Relaxed surfaces of ScTi3SbSn7O16 (P2/m)

Miller indices refer to the conventional cell with roughly a = 8.4 Å, b = 12.0 Å, c = 8.7 Å, beta = 89.8°. A slab's termination, or an adsorbate's site, needn't be the most stable one. Unless it was free, the lattice is the bulk crystal's, which may come from another functional.

A (101) slab (64 O, 4 Sb, 4 Sc, 28 Sn and 12 Ti atoms), relaxed in r2SCAN:
112
Lattice="11.9943 0 0 0 12.0604 0 0 0 26.9932" pbc="T T F"
Sn 5.997 1.595 8.007
Sn 0 1.639 8.066
Sn 2.987 10.991 8.074
Sn 9.007 10.991 8.074
O 4.487 0.27 8.525
O 7.507 0.27 8.525
O 1.486 0.282 8.565
O 10.509 0.282 8.565
Sn 5.997 8.79 9.092
O 3.123 6.009 9.174
O 8.871 6.009 9.174
O 5.997 6.553 9.217
O 0 6.931 9.163
Sn 3.065 3.393 9.258
Sn 8.93 3.393 9.258
Sb 0 8.954 9.432
O 5.997 1.615 10.237
O 0 1.66 10.306
O 1.442 4.185 10.336
O 10.553 4.185 10.336
Ti 4.475 6.243 10.331
Ti 7.519 6.243 10.331
O 3.004 11.02 10.288
O 8.991 11.02 10.288
Sc 1.56 6.328 10.357
Sc 10.435 6.328 10.357
O 4.474 8.274 10.386
O 7.521 8.274 10.386
O 4.502 4.254 10.462
O 7.493 4.254 10.462
Ti 1.511 0.303 10.583
Ti 4.539 0.282 10.556
Ti 7.455 0.282 10.556
Ti 10.483 0.303 10.583
O 2.999 1.571 10.6
O 8.995 1.571 10.6
O 1.489 8.466 10.623
O 10.505 8.466 10.623
O 5.997 11.122 10.61
O 0 11.132 10.673
Sb 0 3.646 11.542
Sn 5.997 3.587 11.723
Sn 3.149 9.179 11.669
Sn 8.845 9.179 11.669
O 0 5.814 11.846
O 5.997 5.944 11.825
O 3.101 6.498 11.814
O 8.894 6.498 11.814
O 1.525 0.282 12.493
O 4.509 0.257 12.469
O 7.486 0.257 12.469
O 10.469 0.282 12.493
Sn 3.054 5.071 13.383
Sn 8.941 5.071 13.383
Sn 0 11.202 13.426
Sn 5.997 7.231 13.501
Sn 5.997 11.165 13.492
Sn 3.054 1.266 13.61
Sn 8.941 1.266 13.61
Sn 0 7.195 13.567
O 1.525 6.055 14.5
O 4.509 6.08 14.524
O 7.486 6.08 14.524
O 10.469 6.055 14.5
O 0 0.522 15.147
O 5.997 0.392 15.168
O 3.101 11.898 15.179
O 8.894 11.898 15.179
Sn 5.997 2.749 15.27
Sn 3.149 9.217 15.324
Sn 8.845 9.217 15.324
Sb 0 2.69 15.451
O 0 7.265 16.32
O 2.999 4.766 16.394
O 8.995 4.766 16.394
Ti 1.511 6.034 16.41
Ti 10.483 6.034 16.41
Ti 4.539 6.054 16.437
Ti 7.455 6.054 16.437
O 5.997 7.274 16.383
O 1.489 9.931 16.37
O 10.505 9.931 16.37
O 4.502 2.082 16.531
O 7.493 2.082 16.531
Sc 1.56 0.008 16.637
Sc 10.435 0.008 16.637
O 4.474 10.123 16.607
O 7.521 10.123 16.607
Ti 4.475 0.094 16.662
Ti 7.519 0.094 16.662
O 1.442 2.152 16.657
O 10.553 2.152 16.657
O 0 4.677 16.687
O 3.004 7.377 16.705
O 8.991 7.377 16.705
O 5.997 4.722 16.757
Sb 0 9.443 17.561
Sn 3.065 2.944 17.735
Sn 8.93 2.944 17.735
O 3.123 0.328 17.82
O 8.871 0.328 17.82
O 0 11.466 17.83
O 5.997 11.844 17.776
Sn 5.997 9.606 17.901
O 1.486 6.054 18.428
O 10.509 6.054 18.428
O 4.487 6.067 18.468
O 7.507 6.067 18.468
Sn 0 4.698 18.927
Sn 2.987 7.406 18.919
Sn 9.007 7.406 18.919
Sn 5.997 4.741 18.986

A (100) slab (64 O, 4 Sb, 4 Sc, 28 Sn and 12 Ti atoms), relaxed in r2SCAN with the first 60 atoms held:
112
Lattice="8.7556 0 0 0 11.9943 0 0 0 33.1269" pbc="T T F"
O 7.315 4.492 11.724
O 7.315 7.502 11.724
O 7.252 1.454 11.881
O 7.252 10.54 11.881
O 2.98 4.511 13.141
O 2.98 7.484 13.141
O 2.987 1.506 13.156
O 2.987 10.488 13.156
Sn 1.508 0 13.276
Sn 7.409 3.063 13.252
Sn 1.488 5.997 13.292
Sn 7.409 8.931 13.252
O 5.227 3.008 13.517
O 5.227 8.987 13.517
O 5.392 0 13.626
O 5.386 5.997 13.664
Ti 4.392 1.575 14.513
Ti 4.392 4.531 14.513
Ti 4.392 7.463 14.513
Ti 4.392 10.42 14.513
O 3.391 0 15.4
O 3.397 5.997 15.361
O 3.557 3.008 15.508
O 3.557 8.987 15.508
Sn 7.276 0 15.749
Sn 7.296 5.997 15.734
Sn 1.375 3.063 15.773
Sn 1.375 8.931 15.773
O 5.796 1.506 15.87
O 5.803 4.511 15.884
O 5.803 7.484 15.884
O 5.796 10.488 15.87
O 1.531 1.454 17.145
O 1.531 10.54 17.145
O 1.469 4.492 17.301
O 1.469 7.502 17.301
Sb 2.845 0 17.367
Sn 5.796 3.018 17.354
Sn 5.796 8.976 17.354
Sn 2.905 5.997 17.543
O 7.945 3.113 17.599
O 7.945 8.881 17.599
O 7.604 0 17.86
O 7.75 5.997 17.854
Sc 0.028 1.51 18.674
Ti 0.028 4.492 18.674
Ti 0.028 7.502 18.674
Sc 0.028 10.484 18.674
O 1.207 0 19.488
O 1.061 5.997 19.495
O 0.866 3.113 19.75
Sn 5.906 5.997 19.806
O 0.866 8.881 19.75
Sb 5.966 0 19.982
Sn 3.015 3.018 19.995
O 7.342 4.492 20.047
O 7.342 7.502 20.047
Sn 3.015 8.976 19.995
O 7.28 1.454 20.204
O 7.28 10.54 20.204
Sn 0.612 3.129 7.58
Sn 0.612 8.865 7.58
O 1.304 1.446 8.682
O 1.304 10.548 8.682
O 1.397 4.497 8.903
O 1.397 7.497 8.903
O 7.988 3.149 9.194
O 7.988 8.845 9.194
Sb 2.463 0 9.292
Sn 2.711 5.997 9.414
O 7.781 5.997 9.663
O 7.407 0 9.78
Sc 8.571 1.54 10.287
Ti 8.684 4.508 10.319
Ti 8.684 7.486 10.319
Sc 8.571 10.454 10.287
O 1.307 0 10.958
O 1.225 5.997 11.095
O 0.829 3.079 11.413
Sn 5.886 5.997 11.44
O 0.829 8.915 11.413
Sb 5.976 0 11.512
Sn 2.944 3.016 11.668
Sn 2.944 8.978 11.668
O 2.967 1.499 21.43
O 2.948 4.513 21.443
O 2.948 7.481 21.443
O 2.967 10.496 21.43
Sn 1.485 0 21.605
Sn 7.337 3.067 21.587
Sn 1.452 5.997 21.64
Sn 7.337 8.927 21.587
O 5.203 3.021 21.816
O 5.203 8.973 21.816
O 5.577 0 22.012
O 5.54 5.997 22.099
Ti 4.247 1.533 22.857
Ti 4.263 4.519 22.85
Ti 4.263 7.476 22.85
Ti 4.247 10.461 22.857
O 3.443 0 23.531
O 3.38 5.997 23.545
Sn 7.033 0 23.773
Sn 6.992 5.997 23.816
O 3.575 2.992 23.87
O 3.575 9.002 23.87
O 5.704 1.504 24.251
O 5.661 4.495 24.312
O 5.661 7.5 24.312
O 5.704 10.49 24.251
Sn 4.986 2.974 25.528
Sn 4.986 9.02 25.528

A (10-1) slab (64 O, 4 Sb, 4 Sc, 28 Sn and 12 Ti atoms), relaxed in r2SCAN with the first 32 atoms held:
112
Lattice="11.9943 0 0 0 12.1005 0 0 0 26.9873" pbc="T T F"
Sn 0 3.249 11.569
Sn 5.997 3.253 11.594
Sn 3.018 9.432 11.578
Sn 8.976 9.432 11.578
O 3.008 0.226 11.779
O 8.987 0.226 11.779
O 0 0.422 11.815
O 5.997 0.444 11.782
O 4.492 6.457 12.47
O 7.502 6.457 12.47
O 1.454 6.394 12.627
O 10.54 6.394 12.627
Sn 5.997 7.666 13.283
Sb 0 7.501 13.369
Sn 3.063 1.628 13.472
Sn 8.931 1.628 13.472
Sn 3.063 5.338 13.515
Sn 8.931 5.338 13.515
Sb 0 11.565 13.618
Sn 5.997 11.4 13.704
O 1.454 0.571 14.361
O 10.54 0.571 14.361
O 4.492 0.509 14.517
O 7.502 0.509 14.517
O 0 6.544 15.173
O 5.997 6.522 15.205
O 3.008 6.739 15.208
O 8.987 6.739 15.208
Sn 0 3.717 15.418
Sn 5.997 3.713 15.393
Sn 3.018 9.634 15.409
Sn 8.976 9.634 15.409
Sn 3.107 7.713 7.937
Sn 8.887 7.713 7.937
Sn 5.997 4.952 7.971
Sb 0 5.159 8.006
O 1.477 6.397 8.343
O 10.517 6.397 8.343
O 4.506 6.297 8.466
O 7.488 6.297 8.466
Sn 5.997 9.885 9.196
O 0 0.105 9.286
O 3.004 0.541 9.255
O 8.99 0.541 9.255
Sn 3.001 3.122 9.328
Sn 8.993 3.122 9.328
O 5.997 12.098 9.259
Sn 0 9.576 9.351
O 0 4.943 10.025
O 3.102 7.723 10.138
O 8.892 7.723 10.138
O 5.997 4.988 10.208
Ti 1.532 0.298 10.353
Ti 4.484 0.318 10.439
Ti 7.51 0.318 10.439
Ti 10.463 0.298 10.353
O 4.543 2.32 10.442
O 7.451 2.32 10.442
O 1.483 2.315 10.491
O 10.511 2.315 10.491
Ti 4.524 6.343 10.512
Ti 7.471 6.343 10.512
Sc 1.538 6.389 10.532
Sc 10.456 6.389 10.532
O 1.537 10.401 10.488
O 4.46 10.411 10.485
O 7.534 10.411 10.485
O 10.457 10.401 10.488
O 3.116 5.036 10.63
O 8.878 5.036 10.63
O 5.997 7.565 10.593
O 0 7.742 10.655
O 0 11.324 16.332
O 3.116 1.93 16.357
O 8.878 1.93 16.357
O 5.997 11.502 16.395
Sc 1.538 0.576 16.456
Ti 4.524 0.622 16.475
Ti 7.471 0.622 16.475
Sc 10.456 0.576 16.456
O 4.543 4.646 16.545
O 7.451 4.646 16.545
O 1.483 4.651 16.496
O 10.511 4.651 16.496
Ti 4.484 6.647 16.549
Ti 7.51 6.647 16.549
O 1.537 8.665 16.5
O 4.46 8.655 16.503
O 7.534 8.655 16.503
O 10.457 8.665 16.5
Ti 1.532 6.667 16.635
Ti 10.463 6.667 16.635
O 5.997 1.978 16.779
O 3.102 11.343 16.85
O 8.892 11.343 16.85
O 0 2.023 16.963
Sn 0 9.49 17.636
Sn 3.001 3.844 17.659
Sn 8.993 3.844 17.659
O 3.004 6.425 17.732
O 8.99 6.425 17.732
O 0 6.861 17.701
O 5.997 6.968 17.728
Sn 5.997 9.181 17.791
O 4.506 0.668 18.521
O 7.488 0.668 18.521
O 1.477 0.569 18.644
O 10.517 0.569 18.644
Sb 0 1.806 18.981
Sn 5.997 2.014 19.016
Sn 3.107 11.353 19.05
Sn 8.887 11.353 19.05

A (001) slab (64 O, 4 Sb, 4 Sc, 28 Sn and 12 Ti atoms), relaxed in r2SCAN with the first 64 atoms held:
112
Lattice="8.3233 0 0 0 11.9943 0 0 0 33.8147" pbc="T T F"
Sn 2.93 0 11.829
O 6.799 1.454 11.84
Sn 2.946 5.997 11.809
O 6.799 10.54 11.84
Sb 7.025 0 13.153
Sn 7.202 5.997 13.213
O 2.815 1.506 13.309
Sn 1.331 3.018 13.314
O 2.8 4.511 13.302
O 2.8 7.484 13.302
Sn 1.331 8.976 13.314
O 2.815 10.488 13.309
O 5.06 0 13.705
O 5.021 5.997 13.712
O 5.169 3.008 13.871
O 5.169 8.987 13.871
Ti 4.176 1.575 14.709
Ti 4.176 4.531 14.709
Ti 4.176 7.463 14.709
Ti 4.176 10.42 14.709
O 3.183 3.008 15.547
O 3.183 8.987 15.547
O 3.293 0 15.713
O 3.331 5.997 15.706
O 5.538 1.506 16.109
Sn 7.022 3.018 16.104
O 5.553 4.511 16.116
O 5.553 7.484 16.116
Sn 7.022 8.976 16.104
O 5.538 10.488 16.109
Sn 1.151 5.997 16.206
Sb 1.327 0 16.266
Sn 5.422 0 17.589
O 1.554 1.454 17.579
O 1.397 4.492 17.641
Sn 5.407 5.997 17.609
O 1.397 7.502 17.641
O 1.554 10.54 17.579
Sn 2.926 3.063 17.73
Sn 2.926 8.931 17.73
O 7.534 0 17.91
O 7.529 5.997 18.057
O 7.274 3.113 18.252
O 7.274 8.881 18.252
Sc 0.029 1.51 19.087
Ti 0.029 4.492 19.087
Ti 0.029 7.502 19.087
Sc 0.029 10.484 19.087
O 1.108 3.113 19.922
O 1.108 8.881 19.922
O 0.853 5.997 20.117
O 0.847 0 20.264
Sn 5.456 3.063 20.444
Sn 5.456 8.931 20.444
O 6.984 4.492 20.532
O 6.984 7.502 20.532
Sn 2.959 0 20.585
O 6.828 1.454 20.595
Sn 2.975 5.997 20.565
O 6.828 10.54 20.595
Sb 7.055 0 21.908
Sn 7.231 5.997 21.968
Sn 1.36 3.018 22.07
Sn 1.36 8.976 22.07
Sn 0.366 5.997 7.6
Sb 0.777 0 7.736
O 1.489 1.488 8.789
O 1.166 4.504 8.784
O 1.166 7.49 8.784
O 1.489 10.506 8.789
O 7.644 0 9.049
Sn 2.646 3.177 9.311
O 7.428 5.997 9.35
Sn 2.646 8.817 9.311
O 7.177 3.106 9.736
O 7.177 8.888 9.736
Sc 8.265 1.535 10.337
Ti 8.161 4.504 10.319
Ti 8.161 7.491 10.319
Sc 8.265 10.459 10.337
O 1.234 3.102 11.046
O 1.234 8.893 11.046
O 0.82 5.997 11.398
O 0.814 0 11.514
Sn 5.444 3.054 11.621
Sn 5.444 8.94 11.621
O 6.934 4.489 11.849
O 6.934 7.505 11.849
O 2.852 1.523 22.01
O 2.815 4.51 22.022
O 2.815 7.484 22.022
O 2.852 10.472 22.01
O 5.1 0 22.411
O 5.054 5.997 22.466
O 5.36 3.039 22.714
O 5.36 8.955 22.714
Ti 4.085 1.543 23.485
Ti 4.101 4.516 23.474
Ti 4.101 7.478 23.474
Ti 4.085 10.451 23.485
O 3.202 2.996 24.147
O 3.202 8.998 24.147
O 3.429 0 24.456
Sn 6.815 3.053 24.45
O 3.37 5.997 24.475
Sn 6.815 8.941 24.45
O 5.529 1.497 24.894
O 5.529 10.497 24.894
O 5.444 4.504 24.967
O 5.444 7.49 24.967
Sn 4.816 0 26.13
Sn 4.698 5.997 26.188

A (031) slab (96 O, 6 Sb, 6 Sc, 42 Sn and 18 Ti atoms), relaxed in r2SCAN:
168
Lattice="8.3233 0 0 0.0872 28.8757 0 0 0 26.6188" pbc="T T F"
O 3.17 6.04 7.635
Sn 7.43 9.142 7.711
O 1.447 20.239 7.66
Sn 5.088 23.628 7.687
Sc 8.37 21.445 8.344
Sn 3.045 4.038 8.38
Sb 1.42 18.415 8.363
O 5.417 25.495 8.442
O 0.915 3.664 8.516
O 3.351 18.026 8.546
O 1.219 0.724 8.62
O 7.026 10.955 8.598
O 3 15.165 8.605
Sn 5.337 19.359 8.598
Sn 7.556 4.996 8.705
Ti 4.273 6.973 8.679
O 5.679 8.312 8.71
O 6.81 22.909 8.807
Sn 6.244 28.149 9.062
O 0.745 9.365 9.176
O 7.354 20.021 9.174
O 3.499 23.819 9.171
O 2.963 26.715 9.3
Ti 0.284 2.042 9.387
Sn 5.488 12.126 9.42
O 1.299 12.257 9.37
Ti 3.992 16.369 9.437
O 5.129 5.623 9.496
O 5.622 17.67 9.68
Sn 2.894 28.752 9.674
O 7.03 3.359 9.796
Sn 1.434 14.357 9.788
Ti 4.224 25.566 9.818
Ti 0.166 11.093 10.006
O 0.954 21.953 10.012
O 3.257 7.439 10.134
O 7.233 0.737 10.166
Sn 3.087 22.026 10.194
Sn 1.054 7.634 10.309
O 5.153 15.097 10.342
O 1.367 18.885 10.305
O 2.898 4.604 10.45
O 5.579 26.966 10.601
O 7.025 12.315 10.731
Sb 7.189 23.516 10.688
Sn 5.408 9.111 10.778
O 1.143 2.149 10.966
O 3.097 16.509 11.034
Sc 8.278 20.234 11.036
Sn 5.522 2.59 11.078
O 5.293 24.046 11.086
O 7.416 9.365 11.196
Sn 6.981 16.963 11.179
Ti 4.235 5.784 11.254
O 2.751 13.857 11.378
O 1.693 28.221 11.355
O 6.933 21.781 11.585
O 5.44 7.257 11.752
O 0.929 11.184 11.82
Sn 2.815 18.521 11.839
O 3.358 25.727 11.845
Sn 1.425 4.133 11.886
Ti 4.26 15.029 11.934
Sc 8.317 0.648 11.969
Sn 3.007 11.875 12.016
Sb 1.436 26.369 12.025
O 2.996 22.896 12.094
O 5.208 4.51 12.183
O 1.317 8.365 12.204
O 7.234 18.943 12.205
O 5.531 16.422 12.603
Sn 5.482 27.54 12.646
O 6.819 2.027 12.675
Sn 7.174 13.1 12.684
O 1.167 20.38 12.711
Ti 4.309 24.273 12.682
O 3.118 5.949 12.801
Ti 8.302 9.804 12.798
O 5.064 13.536 12.813
O 7.588 27.847 12.785
Sn 5.591 20.863 12.999
Sn 6.924 6.554 13.112
O 2.819 3.317 13.226
O 1.391 17.75 13.18
O 7.02 11.126 13.439
O 5.592 25.558 13.392
Sn 1.486 22.322 13.507
Sn 2.82 8.012 13.62
O 0.823 1.029 13.834
O 3.346 15.34 13.806
Ti 0.109 19.072 13.821
O 5.292 22.926 13.818
Ti 4.101 4.602 13.937
O 7.244 8.495 13.908
Sn 1.236 15.776 13.935
O 1.591 26.848 13.943
Sn 2.929 1.336 13.973
O 2.88 12.453 14.016
O 1.177 9.933 14.413
O 7.093 20.51 14.415
O 3.202 24.365 14.436
O 5.415 5.98 14.525
Sb 6.975 2.506 14.593
Sn 5.403 17.001 14.603
Sc 0.093 28.227 14.65
Ti 4.151 13.847 14.684
Sn 6.986 24.743 14.733
O 5.052 3.149 14.774
Sn 5.596 10.355 14.78
O 7.482 17.692 14.799
O 2.97 21.619 14.867
O 1.478 7.094 15.034
O 5.659 15.019 15.241
O 6.717 0.655 15.263
Sn 1.429 11.913 15.439
O 0.995 19.511 15.423
Ti 4.176 23.092 15.365
O 3.117 4.83 15.533
Sn 2.888 26.286 15.541
Sc 0.132 8.642 15.583
O 5.314 12.367 15.585
O 7.267 26.727 15.653
Sn 3.003 19.765 15.841
Sb 1.221 5.36 15.931
O 1.385 16.56 15.888
O 2.831 1.909 16.018
O 5.513 24.272 16.169
O 7.044 9.991 16.314
O 3.257 13.778 16.277
Sn 7.356 21.242 16.31
Sn 5.323 6.85 16.425
O 5.154 21.437 16.484
O 1.177 28.139 16.453
O 7.457 6.923 16.607
Ti 8.244 17.782 16.612
Ti 4.187 3.31 16.8
Sn 6.976 14.518 16.83
O 1.381 25.516 16.823
Sn 5.516 0.123 16.945
O 2.789 11.205 16.939
O 3.281 23.252 17.123
Ti 4.418 12.507 17.182
O 7.111 16.619 17.249
Sn 2.922 16.75 17.199
Ti 8.126 26.833 17.232
O 5.447 2.16 17.319
O 4.912 5.057 17.448
O 1.057 8.855 17.445
O 7.665 19.51 17.443
Sn 2.166 0.727 17.556
O 1.6 5.966 17.812
O 2.731 20.564 17.909
Ti 4.137 21.902 17.94
Sn 0.854 23.88 17.913
Sn 3.074 9.516 18.021
O 5.411 13.711 18.013
O 1.384 17.92 18.021
O 7.192 28.152 17.999
O 5.059 10.85 18.073
O 7.496 25.212 18.103
O 2.994 3.38 18.177
Sn 5.365 24.838 18.239
Sc 0.04 7.431 18.275
Sb 6.99 10.461 18.256
Sn 3.323 5.248 18.931
Sn 0.981 19.734 18.908
O 6.964 8.637 18.959
O 5.24 22.835 18.984

A (221) slab (128 O, 8 Sb, 8 Sc, 56 Sn and 24 Ti atoms), relaxed in r2SCAN:
224
Lattice="14.5993 0 0 -4.712 18.7816 0 0 0 29.8524" pbc="T T F"
O 14.009 2.089 7.763
O 4.319 11.486 7.8
Sn 1.41 1.843 7.913
Sn 6.347 11.217 7.896
O 9.005 4.967 8.779
O -0.377 14.131 8.83
O 11.657 2.97 8.889
O 1.944 12.249 9.026
O 0.177 17.262 9.246
Ti 13.119 2.121 9.326
O 9.994 7.588 9.272
O 1.877 3.325 9.39
Ti 3.517 11.474 9.39
O 6.825 12.693 9.363
Sc -1.231 15.773 9.487
Ti 8.47 6.432 9.597
O 7.531 8.279 9.572
Sn 9.211 9.597 9.656
O 0.691 1.024 9.812
O 5.61 10.415 9.804
Sn -1.036 5.481 9.902
O -3.203 15.269 9.866
Sb 4.016 0.169 9.983
O 6.589 5.936 10
Sn 5.604 7.827 9.978
Sn 4.129 14.892 10.042
Sn 10.174 3.802 10.087
Sn 2.679 5.059 10.149
Sn 7.641 14.427 10.123
Sb 0.715 13.313 10.181
Sn -4.171 17.124 10.19
O -2.196 17.671 10.223
Sn 1.315 8.833 10.338
O 2.068 14.784 10.304
Sn 6.104 18.305 10.332
O -0.669 3.286 10.546
O 11.56 5.375 10.458
O 12.437 0.758 10.64
Sn 6.383 3.916 10.615
O -1.928 7.761 10.561
O 4.299 12.685 10.564
Sn -3.281 13.286 10.609
O 2.891 10.1 10.694
O 3.242 17.297 10.735
Ti 10.978 7.21 10.876
Sc 1.301 16.658 10.886
Ti 1.085 2.347 10.954
O 4.309 4.123 11.026
Ti 6.089 11.733 10.962
O 9.271 13.474 10.992
O 9.147 6.134 11.278
O -0.404 15.448 11.288
O 10.131 8.976 11.424
O 2.825 1.717 11.594
O 7.782 11.078 11.57
O 0.379 18.472 11.564
O -0.294 6.02 11.853
O 6.849 13.525 11.927
O 1.864 4.177 11.965
O 4.535 15.439 12.023
O 0.556 8.963 12.206
O 5.504 18.228 12.282
Sc -1.266 7.846 12.464
Ti 8.517 12.474 12.535
Ti 3.679 17.213 12.473
O 0.252 1.661 12.567
Ti 3.64 3.088 12.59
O 6.885 4.576 12.564
O 5.235 11.032 12.565
O -2.769 13.982 12.567
Sn 12.739 1.648 12.655
Sn 3.152 11.055 12.699
O 11.441 7.071 12.837
O 5.344 2.38 12.913
O 10.28 11.786 12.898
O 1.976 16.468 12.938
Sn 7.932 6.362 13.026
Sn -1.64 15.754 12.973
O 7.68 0.197 13.085
O -2.045 9.731 13.119
Sn 9.004 1.815 13.187
Sn 4.205 6.684 13.242
Sn 9.093 16.087 13.203
Sb 0.698 5.204 13.335
Sb -0.768 11.212 13.325
O 2.107 6.607 13.44
Sn 10.43 9.588 13.366
Sn 5.621 0.268 13.502
Sn 5.652 14.519 13.514
O 7.063 16.105 13.563
Sn 11.357 5.114 13.702
Sn 1.649 0.637 13.809
O 4.335 4.633 13.814
Sn 6.605 9.964 13.798
O 9.263 14.034 13.784
Sn 1.758 14.496 13.763
O 7.987 18.593 13.756
O 3.164 9.265 13.87
Ti 6.052 3.832 14.149
Sc 1.261 8.432 14.123
O 7.666 11.78 14.143
Ti 10.928 13.181 14.082
Ti 6.2 17.814 14.134
O 2.734 2.421 14.169
O 9.32 5.276 14.16
O -0.312 14.643 14.181
O -0.408 7.215 14.295
O 4.583 16.787 14.332
O -1.865 12.252 14.647
O 10.129 0.79 14.668
O 7.785 2.871 14.682
O 0.29 10.262 14.715
O 9.613 16.675 15.138
O 6.831 5.284 15.171
O 4.487 7.365 15.185
O -2.831 14.684 15.206
O 5.321 10.149 15.52
O 0.424 0.94 15.557
O 5.296 2.879 15.693
Ti 8.564 4.323 15.703
O 11.881 5.734 15.684
Ti 3.703 9.123 15.718
O 10.215 12.293 15.672
O 2.238 15.156 15.709
Sc 8.642 18.505 15.73
Ti -1.024 13.755 15.771
O 10.281 3.522 16.038
Sn -1.633 7.518 16.043
O 6.74 17.672 15.983
O 1.917 8.343 16.096
Sn 8.146 12.441 16.09
O 0.641 12.902 16.068
Sn 3.298 16.973 16.054
Sn 3.259 3.041 16.15
Sn 8.995 7.887 16.35
O 2.841 10.832 16.289
Sn 4.252 12.418 16.339
O 12.509 1.547 16.412
Sb -0.682 2.951 16.517
Sb -3.927 15.725 16.527
Sn -0.526 17.348 16.487
Sn 10.41 1.471 16.61
Sn 0.811 10.85 16.649
Sn 5.612 6.34 16.665
O -2.651 17.205 16.734
Sn 6.684 1.793 16.826
O 6.936 7.958 16.767
O 9.272 5.774 16.939
O 7.928 10.468 16.914
Sn 11.544 11.183 16.879
O 3.175 1.084 17.016
O -0.376 15.15 16.954
Sn 1.876 6.507 17.197
Sn 6.752 15.881 17.154
O 7.731 3.578 17.288
Ti 10.976 5.066 17.263
O -0.236 6.494 17.285
O -1.926 12.954 17.286
Ti 1.387 14.462 17.317
O 4.668 15.905 17.288
Sc 1.282 0.308 17.389
Ti 6.224 9.723 17.379
O 4.4 8.708 17.571
O 9.348 17.973 17.646
O 5.369 11.498 17.829
O 12.752 3.977 17.887
O 3.055 13.411 17.926
O 0.311 2.134 17.999
O 11.791 6.438 18.259
O 9.525 8.464 18.288
O 2.122 15.858 18.282
O -0.227 17.96 18.428
O 5.469 2.021 18.574
O 10.308 11.489 18.565
O 10.307 4.032 18.826
Ti -1.068 5.807 18.899
O 0.632 13.462 18.861
Ti 3.815 15.203 18.891
Ti 3.638 0.944 18.976
Sc 8.603 10.278 18.966
O 6.662 9.639 19.117
Sn 8.233 4.239 19.237
O 2.179 7.396 19.213
Sn -1.415 13.65 19.244
O 7.013 16.836 19.158
O 1.945 0.394 19.291
O 0.685 4.869 19.306
O 5.605 14.251 19.288
O 3.056 2.78 19.394
Sn 3.8 8.632 19.521
O 7.836 12.152 19.548
Sn 8.589 18.104 19.515
O 12.099 9.265 19.63
Sn 11.936 3.096 19.703
Sn -0.524 9.813 19.663
Sn 2.263 12.509 19.729
Sb 9.189 13.623 19.671
Sn 4.441 4.353 19.765
Sn 5.775 12.044 19.81
Sn 9.012 0.328 19.875
O 8.027 2.219 19.852
Sb 10.6 7.986 19.87
Sn 1.053 2.674 19.95
O -0.674 7.13 20.041
O -1.492 11.667 19.986
O 4.294 16.521 20.048
Sn 0.693 17.339 20.197
Ti 6.146 1.722 20.256
O 2.372 18.657 20.28
Sc 11.134 11.163 20.365
O 12.739 4.83 20.462
Ti 1.497 6.034 20.527
O 3.079 14.244 20.489
Ti 6.387 15.462 20.463
O 4.622 0.567 20.58
O 9.727 9.674 20.606
O 7.96 14.687 20.826
O 2.959 5.185 20.964
O 10.281 12.805 21.022
O 5.61 3.188 21.073
Sn -1.393 6.312 21.94
Sn 3.556 15.719 21.956
O 0.607 6.066 22.089
O 5.585 15.45 22.053
